Relaxed structures: amorphous As16Ga10Te74

A learned potential made each cell by melting and quenching, and DFT then relaxed it at 0 K.

A cell of the glass, with its volume free (As16Ga10Te74), relaxed in r2SCAN+rVV10:
100
Lattice="15.0265 0 0 0 15.0265 0 0 0 15.0265" pbc="T T T"
Te 3.792 13.184 0.203
Te 8.957 5.886 0.365
As 13.445 14.76 0.42
As 12.669 3.789 0.57
Ga 3.446 5.532 0.755
Te 11.218 10.17 0.899
Te 6.129 15.007 1.067
Te 4.049 9.024 1.362
Ga 4.605 2.063 1.532
As 6.708 8.986 1.469
Te 7.342 11.516 1.626
Te 10.481 13.649 1.869
Te 0.117 9.734 2.016
Te 14.342 2.422 2.139
Te 12.947 6.489 2.107
Te 9.851 1.326 2.311
Te 1.3 5.679 2.288
As 10.365 6.761 2.344
Te 5.368 6.088 2.478
As 9.785 9.122 2.839
Te 6.395 3.492 2.922
Te 0.416 13.646 2.904
Te 2.705 1.503 3.205
Te 2.856 12.22 3.195
As 13.993 11.556 3.531
Te 6.401 14.793 3.844
Te 5.498 10.317 4.129
Te 9.11 5.679 4.347
As 2.532 6.716 4.419
Te 12.856 2.441 4.464
Te 10.029 12.725 4.522
As 3.938 14.796 4.748
Te 11.561 9.219 4.775
Ga 5.396 3.524 5.372
Te 0.197 7.321 5.448
As 13.166 14.675 5.372
Te 9.314 0.109 5.643
As 14.96 1.332 5.625
Te 2.851 4.335 5.619
As 14.955 10.838 5.776
Ga 10.738 6.995 5.955
Te 5.42 8.316 6.054
Te 2.357 11.872 6.051
Te 6.89 5.33 6.608
Te 4.97 1.409 6.804
Te 12.831 5.522 6.785
Te 7.939 9.43 6.809
Te 13.446 12.544 7.07
Te 11.606 0.797 7.192
Te 8.616 3.152 7.235
Te 6.218 12.51 7.166
As 3.562 5.52 7.938
Te 10.056 11.628 7.888
Te 14.51 2.336 8.051
Te 9.401 7.411 8.171
Te 1.022 8.112 8.41
Te 13.292 8.685 8.509
As 1.147 5.293 8.629
Te 0.854 14.884 8.786
Te 11.001 4.64 8.852
Te 2.23 12.056 9.143
As 7.876 12.324 9.199
Te 4.551 13.552 9.261
As 8.926 14.566 9.331
Te 4.545 3.493 9.413
Ga 7.281 3.09 9.488
Te 4.29 9.255 9.981
Te 13.74 11.161 10.049
Te 6.254 7.133 10.368
Ga 11.047 11.415 10.366
Te 7.1 0.789 10.734
Te 12.818 5.817 10.784
Te 14.167 14.164 10.869
Te 1.484 4.656 11.141
Te 8.392 4.811 11.081
Te 14.055 3.375 11.161
Te 1.839 8.641 11.184
Te 3.114 0.359 11.455
As 4.626 5.451 11.485
Te 10.202 9.236 11.468
Te 10.257 13.672 11.46
Te 6.128 10.652 12.565
Ga 1.156 13.966 12.577
Te 6.329 4.066 12.947
Te 5.12 14.199 12.999
Te 14.08 8.87 13.066
Te 11.033 5.771 13.359
Te 2.07 11.64 13.434
Te 12.186 1.538 13.858
Te 7.341 8.378 13.919
Ga 9.559 9.962 13.87
Te 13.019 12.621 13.869
Te 8.013 12.2 13.991
Te 3.426 7.544 14.083
Te 0.605 0.758 14.375
Te 3.633 3.263 14.474
Te 14.828 4.78 14.451
Ga 13.189 6.904 14.497
Te 9.486 1.485 14.586
Ga 14.84 10.831 14.682

A cell of the glass, with its volume free (As16Ga10Te74), relaxed in r2SCAN+rVV10:
100
Lattice="15.0722 0 0 0 15.0722 0 0 0 15.0722" pbc="T T T"
As 12.546 1.794 0.023
Te 13.591 7.054 0.009
Te 6.341 6.466 0.066
As 14.192 4.487 0.238
Te 7.901 4.145 0.699
Ga 2.478 6.816 0.878
Te 2.869 14.967 0.992
Te 0.457 10.728 1.068
Te 11.465 12.086 1.642
Te 13.824 0.23 1.695
Te 11.048 6.536 1.718
Te 8.023 9.803 2.018
Te 4.634 1.844 2.095
Te 4.618 5.75 2.19
Te 4.273 11.062 2.157
Te 6.675 15.026 2.192
As 11.769 3.384 2.613
As 13.962 4.605 2.738
Te 1.049 7.978 2.747
Ga 2.768 13.145 2.907
Te 8.57 1.808 3.148
Te 8.178 12.21 3.359
As 10.362 14.98 3.423
Te 0.705 2.863 3.464
Te 11.812 8.519 3.532
Te 0.382 12.165 3.459
Te 8.689 5.974 3.561
As 12.441 1.238 3.688
Ga 3.191 9.175 3.693
Ga 9.145 8.551 3.996
Te 5.228 7.607 4.207
Ga 5.789 11.758 4.247
Te 10.778 4.168 4.964
Te 1.622 4.988 5.032
Te 4.074 13.689 5.19
As 3.486 1.3 5.347
Te 5.329 3.117 5.355
Te 11.949 12.459 5.362
As 10.162 14.266 5.806
Te 12.621 6.863 5.862
Te 14.514 8.982 6.103
Te 2.73 10.237 6.095
Te 0.136 14.562 6.084
Te 12.976 2.665 6.337
Te 8.754 9.824 6.255
Te 5.725 10.082 6.302
Te 7.157 0.597 6.719
Te 7.02 5.997 7.181
Te 2.421 7.593 7.173
Ga 11.125 0.947 7.334
Ga 13.476 13.022 7.39
Te 1.307 4.332 7.691
As 3.878 0.916 7.782
Te 8.211 13.314 7.796
As 8.958 7.666 7.888
Te 8.954 2.325 8.017
Te 4.269 3.559 8.105
Te 13.369 4.821 8.125
Te 1.371 0.364 8.431
Te 14.104 10.643 8.378
Te 4.825 7.06 8.563
Te 2.466 12.54 9.215
Te 12.519 14.801 9.178
Te 10.084 5.255 9.86
Te 7.76 8.613 10.014
As 0.767 8.655 9.955
Te 10.695 11.469 10.02
Te 6.656 1.603 10.286
Te 3.077 9.979 10.355
Te 6.779 13.378 10.372
Te 11.912 7.299 10.662
Te 2.937 3.439 11.065
Ga 10.068 9.254 11.149
Te 13.916 12.194 11.23
Te 7.658 5.367 11.381
As 1.262 13.378 11.373
Ga 9.219 13.043 11.49
Te 4.215 1.015 11.629
Te 1.256 6.555 11.61
Te 10.753 0.102 11.693
Te 12.801 3.469 11.703
Te 5.971 11.024 11.866
As 8.293 2.855 12.007
As 3.727 7.284 12.092
Te 14.474 9.6 12.095
Te 4.673 4.892 12.916
As 2.137 11.683 12.917
Te 14.194 1.429 13.136
Ga 11.608 6.788 13.303
Te 4.512 12.747 13.502
Te 10.903 4.248 13.576
Te 9.968 8.834 13.797
Te 8.661 12.25 13.885
Te 6.73 2.341 14.054
As 11.146 13.112 14.306
Te 3.581 8.601 14.355
Te 10.192 0.482 14.631
Te 0.652 13.173 14.625
Te 1.686 4.579 14.856
Te 12.373 10.171 15.002

A cell of the glass, with its volume free (As16Ga10Te74), relaxed in r2SCAN+rVV10:
100
Lattice="15.0035 0 0 0 15.0035 0 0 0 15.0035" pbc="T T T"
Te 13.118 4.89 0.369
Ga 9.832 2.469 0.704
Te 4.079 9.218 0.673
As 10.225 13.813 0.677
Te 14.636 13.889 1.002
Te 8.7 11.572 1.439
Te 2.06 0.256 1.451
Te 8.108 0.571 1.463
Te 4.81 4.671 1.481
Te 0.549 6.707 1.47
Te 1.029 2.805 1.562
Ga 0.179 11.398 1.685
Te 10.151 7.499 2.04
Te 6.547 8.558 1.976
Te 3.921 12.14 2.066
Te 13.053 10.113 2.518
As 8.503 5.516 2.634
Ga 12.642 4.426 2.918
Te 10.144 3.475 3.203
Te 2.44 7.848 3.306
Te 4.505 14.638 3.385
Te 6.08 3.181 3.454
Te 1.841 11.343 3.707
Te 11.743 12.273 3.675
Te 13.774 2.328 4.077
Te 7.05 13.563 4.052
Te 5.616 7.096 4.209
Te 12.781 6.581 4.452
As 1.67 5.659 4.585
As 8.17 6.549 4.888
As 13.423 13.892 4.866
Te 8.866 10.202 4.969
Te 6.277 11.037 4.993
Te 3.959 2.604 5.181
Te 11.354 0.417 5.521
Te 14.636 9.335 5.813
As 1.604 14.11 5.996
As 14.967 6.746 6.128
As 14.116 3.734 6.298
Te 3.501 5.128 6.399
Te 7.656 4.555 6.537
Te 7.426 0.408 6.612
As 9.491 13.791 6.648
Te 11.672 4.686 6.746
Te 14.498 12.956 7.125
Te 3.71 13.033 7.195
Te 3.279 10.007 7.257
Te 1.876 1.334 7.429
Te 6.492 8.468 7.633
As 8.911 9.893 7.597
Te 10.409 7.751 8.039
As 0.813 9.927 8.12
Te 11.331 11.591 8.124
Te 14.148 1.909 8.16
Ga 8.173 6.421 8.252
Te 2.063 7.545 8.371
Te 11.124 2.539 8.595
Te 7.058 12.117 8.681
Te 7.68 1.84 9.104
As 9.761 13.482 9.129
Te 13.572 6.409 9.598
Ga 3.046 13.006 9.799
Te 5.139 1.155 9.853
Te 1.73 4.045 9.998
Te 4.726 6.833 10.096
Te 6.042 9.794 10.164
Te 1.471 0.007 10.398
Te 12.619 10.452 10.399
Te 12.01 14.619 10.611
Te 7.433 6.052 10.766
Te 2.412 10.769 10.894
Te 5.458 13.587 10.955
Te 10.608 3.692 11.139
As 8.341 8.652 11.29
Te 3.926 4.44 11.703
Te 0.177 7.13 11.807
As 12.994 5.266 11.859
Ga 11.564 12.325 11.898
Te 14.942 3.14 11.959
Ga 10.707 1.228 12.277
Te 8.963 11.603 12.293
Te 8.181 0.744 12.42
Te 11.116 7.533 12.669
Te 0.157 14.055 12.76
Ga 1.923 12.161 13.018
Te 3.427 1.859 13.236
Te 13.543 9.008 13.247
Te 7.571 8.277 13.776
Te 5.674 10.676 13.777
Te 4.187 13.289 13.877
Ga 1.558 3.519 14.132
Te 8.999 4.402 14.169
Te 2.285 6.042 14.281
As 8.155 13.913 14.316
Te 5.679 3.146 14.383
Te 12.165 11.995 14.403
As 9.811 10.245 14.46
Te 11.852 1.164 14.631
Te 1.176 10.174 14.562
Ga 10.843 6.152 14.907

A cell of the glass, with its volume free (As16Ga10Te74), relaxed in r2SCAN+rVV10:
100
Lattice="14.9671 0 0 0 14.9671 0 0 0 14.9671" pbc="T T T"
As 4.542 5.442 0.165
As 7.785 14.24 0.336
Te 14.063 1.993 0.359
Te 11.094 10.542 0.382
Te 2.804 2.163 0.669
Te 4.812 8.033 0.655
Te 14.513 9.011 0.858
Te 10.122 2.362 1.069
As 5.115 11.229 1.225
Te 10.941 6.281 1.328
As 9.568 8.518 1.377
Te 2.434 4.935 1.555
As 12.716 13.918 1.602
Te 5.524 1.776 1.931
Te 6.344 4.499 1.9
Te 4.118 13.547 2.117
As 12.418 2.881 2.334
Te 2.66 8.644 2.278
Te 0.103 13.054 2.457
As 11.441 11.973 2.589
Te 9.084 13.124 2.908
Te 8.512 2.337 3.424
Te 6.422 10.482 3.405
Te 14.607 6.498 3.5
Ga 12.021 6.391 3.734
Te 12.476 0.654 3.811
Te 0.199 3.809 4.052
Ga 9.853 0.252 4.301
Te 4.459 5.203 4.337
Te 2.138 0.661 4.429
Te 8.338 6.176 4.362
Te 11.145 8.86 4.356
Te 4.353 8.766 4.693
Te 0.029 9.814 4.762
As 0.15 12.432 5.111
Te 5.898 12.908 5.204
Te 11.258 4.381 5.252
As 3.918 2.087 5.811
As 9.021 8.436 5.841
As 12.854 13.226 5.794
As 6.549 5.411 6.051
Te 2.561 6.468 6.187
Ga 12.936 9.227 6.242
Te 3.675 11.245 6.199
Te 6.957 2.746 6.312
Te 13.716 3.683 6.376
Te 9.477 11.28 6.491
Te 9.325 14.629 6.781
Ga 1.325 0.392 6.911
Te 5.254 0.059 7.224
Te 1.477 9.388 7.604
Te 12.231 11.403 7.626
Te 2.229 2.726 7.73
Te 9.438 2.253 7.834
Te 6.189 8.076 7.793
Te 13.866 14.767 7.772
Te 12.866 7.339 7.928
Ga 10.269 7.467 7.854
Te 2.942 13.575 8.122
Ga 3.872 6.671 8.439
Te 0.275 11.846 8.461
Te 9.186 5.327 8.873
Ga 8.616 11.075 8.954
Te 5.96 10.676 9.113
Te 12.055 2.286 9.515
Te 4.713 4.641 9.85
Te 14.921 5.143 9.928
Ga 7.63 7.095 9.92
Te 2.855 8.522 10.03
Te 9.597 8.926 10.126
Te 9.406 13.296 10.102
Te 14.861 1.332 10.74
Te 7.82 2.533 10.894
Ga 0.633 7.411 11.027
Te 13.845 9.385 11.309
Te 2.578 11.978 11.319
Te 6.416 14.936 11.323
Te 2.629 0.838 11.393
Te 5.773 6.487 11.638
Te 12.44 13.225 11.645
Te 10.689 2.779 11.872
Te 6.653 10.504 11.876
As 0.432 3.965 12.185
As 10.107 12.221 12.398
Te 12.088 7.433 12.658
Te 4.91 12.638 12.691
Te 3.415 3.025 12.761
Te 9.518 5.712 12.96
Te 1.202 6.445 13.398
Te 2.464 10.124 13.397
Te 7.391 2.943 13.632
Te 12.914 3.813 13.567
Ga 14.851 10.371 13.589
As 6.057 0.672 13.82
Te 14.097 12.883 13.843
Te 9.991 14.385 13.895
Te 8.164 7.871 14.175
As 13.745 6.735 14.7
Te 2.84 14.195 14.679
Te 7.446 11.645 14.903

A cell of the glass, with its volume free (As16Ga10Te74), relaxed in r2SCAN+rVV10:
100
Lattice="15.0343 0 0 0 15.0343 0 0 0 15.0343" pbc="T T T"
Ga 1.367 4.647 0.123
As 10.461 2.127 0.202
Te 3.703 5.829 0.283
Te 14.576 10.956 0.369
Te 7.871 1.756 0.549
Te 10.769 13.729 0.465
Te 0.132 14.875 1.079
Ga 3.062 8.233 1.197
Te 12.56 5.832 1.449
Te 10.143 9.358 1.377
Te 4.114 1.964 1.457
Te 3.186 12.745 1.654
Te 5.435 9.239 1.787
Te 8.291 5.886 1.854
As 9.191 12.483 2.242
Te 6.751 13.486 2.221
Ga 1.206 11.193 2.376
Te 12.714 11.669 2.397
Ga 1.691 1.344 2.517
As 4.659 4.416 2.518
Te 0.612 3.843 2.581
Te 11.373 1.927 2.677
Te 1.702 8.771 3.381
Te 6.04 7.114 3.477
As 2.59 5.345 3.608
Te 13.655 8.398 3.565
As 4.876 1.086 3.935
Te 10.714 8.617 3.97
Te 9.147 2.723 4.135
As 7.127 0.061 4.225
Te 9.86 5.514 4.185
Te 14.683 12.191 4.314
Te 10.222 13.565 4.372
As 7.375 10.602 4.634
Te 2.176 0.289 4.876
Te 5.631 3.284 5.062
Te 13.589 6.119 5.295
Te 4.925 11.684 5.261
Te 14.454 0.123 5.371
Te 2.941 4.564 6.051
Te 6.986 8.476 6.132
Te 8.904 11.841 6.341
Te 11.887 2.679 6.375
Te 5.739 14.098 6.352
Te 14.67 2.684 6.623
Te 1.402 10.372 6.738
Te 0.771 6.373 6.836
Te 7.759 4.765 7.569
Te 10.086 6.43 7.564
Te 12.307 10.136 7.615
Te 11.47 14.726 7.658
Ga 4.851 10.803 7.869
Te 8.715 0.631 8.023
Te 3.228 8.792 8.08
As 1.157 12.436 8.306
Te 7.319 10.149 8.514
Te 5.919 1.996 8.564
As 11.543 3.967 8.647
Te 2.902 1.292 8.927
Ga 9.281 3.013 8.972
Te 3.609 12.837 9.082
Te 11.049 12.172 9.197
Te 0.03 1.063 9.331
Te 6.166 6.291 9.379
Te 13.956 8.886 9.456
As 3.067 3.791 9.703
As 10.051 7.292 10.061
Te 12.178 1.83 10.341
Te 0.528 4.119 10.27
Te 0.152 11.164 10.595
As 7.074 13.163 10.653
Ga 8.16 5.997 11.049
Te 12.3 6.373 10.969
Ga 6.236 2.184 11.134
Ga 12.715 11.933 11.323
Te 9.461 14.015 11.415
Te 8.626 3.385 11.512
As 4.768 10.39 11.536
Te 1.247 6.575 11.566
Te 0.578 14.466 11.673
As 7.188 10.907 11.755
Te 4.969 7.771 12.009
Te 4.267 3.639 12.139
Te 12.604 3.787 12.236
Te 11.104 10.261 12.531
Te 13.096 14.079 12.725
Te 6.54 14.857 12.673
Te 7.412 7.319 13.206
Te 3.769 14.951 13.182
Ga 9.784 12.328 13.488
Te 1.505 2.604 13.574
Te 14.73 6.265 13.904
As 4.229 10.802 13.937
Te 2.039 9.32 14.052
As 2.672 12.732 14.112
Te 7.473 11.445 14.324
Te 7.001 4.19 14.614
Te 14.044 2.026 14.839
Te 12.031 8.033 14.848
Te 10.347 4.819 14.975

A cell of the glass, with its volume free (As16Ga10Te74), relaxed in r2SCAN+rVV10:
100
Lattice="15.1705 0 0 0 15.1705 0 0 0 15.1705" pbc="T T T"
Te 8.418 5.625 0.046
Te 7.973 11.566 0.058
Ga 12.07 14.915 0.517
Te 14.893 2.862 0.643
Te 12.477 12.217 0.641
Te 2.824 0.552 1.101
Te 12.743 8.391 1.14
Te 6.741 2.16 1.222
As 0.4 14.655 1.288
As 2.203 3.328 1.384
As 13.938 5.165 1.502
Te 1.279 6.225 1.588
Te 3.684 8.67 1.78
As 9.147 1.437 1.924
As 10.224 5.262 1.953
Te 6.394 8.541 2.292
Te 4.8 12.35 2.285
Te 4.848 5.184 2.546
As 10.585 7.691 2.607
As 7.07 11.149 2.617
Te 12.534 0.799 2.871
Te 14.763 9.318 2.851
Ga 13.862 11.767 2.934
Te 8.618 14.347 3.309
As 6.502 3.388 3.52
Te 0.691 13.406 3.615
As 1.747 2.934 3.798
Te 3.497 0.978 3.898
Te 8.675 4.797 4.032
Te 13.545 4.919 4.225
Ga 3.202 8.409 4.331
Te 11.648 11.729 4.311
Ga 11.167 14.272 4.304
As 3.428 4.548 4.691
Te 1.582 6.376 4.815
As 6.754 0.208 4.937
Te 11.628 7.205 4.953
Te 1.85 10.31 5.456
Te 5.539 7.921 5.628
Te 9.324 8.986 5.577
Te 11.923 2.869 5.773
Te 6.136 10.727 5.823
Te 14.788 15.114 6.045
As 3.789 11.884 6.339
As 8.007 1.225 6.817
Te 10.849 15.042 6.771
Te 3.921 1.562 6.856
Te 6.882 14.019 7.16
Te 13.217 11.148 7.269
Te 10.296 4.175 7.518
Te 6.137 3.028 7.582
Te 1.805 3.641 7.64
Te 0.928 13.251 7.623
Te 3.891 7.149 7.738
Te 8.677 7.852 7.962
Te 14.468 5.212 8.155
Te 0.105 7.815 8.209
Ga 11.806 13.106 8.284
Te 13.74 1.312 8.535
Te 3.337 10.907 8.733
Te 11.205 7.959 9.018
Te 2.677 14.903 9.246
Ga 0.998 1.827 9.386
Te 5.593 6.125 9.632
Ga 11.301 5.382 9.69
Te 9.738 12.37 9.772
Te 13.386 10.473 10.046
Te 13.511 14.133 10.063
Te 5.301 12.261 10.242
Te 6.415 0.85 10.272
Te 10.272 1.531 10.593
Te 1.524 8.062 10.568
Te 3.162 4.54 10.697
Te 6.945 10.081 10.702
Te 13.409 4.927 11.149
Te 9.052 5.268 11.158
As 0.561 10.45 11.222
Te 0.972 2.773 11.847
Te 5.113 8.417 11.932
Te 1.915 13.854 11.885
Ga 11.737 14.995 11.915
Te 7.363 14 12.014
Te 6.534 2.665 12.275
Te 10.745 12.582 12.34
As 9.275 2.959 12.513
Te 3.02 0.98 12.785
Te 10.64 8.743 13.286
Te 3.804 5.206 13.361
Ga 10.3 6.19 13.364
Te 14.42 9.685 13.379
Te 3.805 10.303 13.637
Te 13.566 0.444 13.675
Te 12.145 4.407 13.677
As 14.148 12.316 13.745
Te 1.437 6.531 13.9
Te 5.57 14.509 14.06
Te 9.601 0.169 14.874
Ga 5.347 12.006 14.853
Te 8.32 8.693 14.988
Te 1.302 12.633 15.006
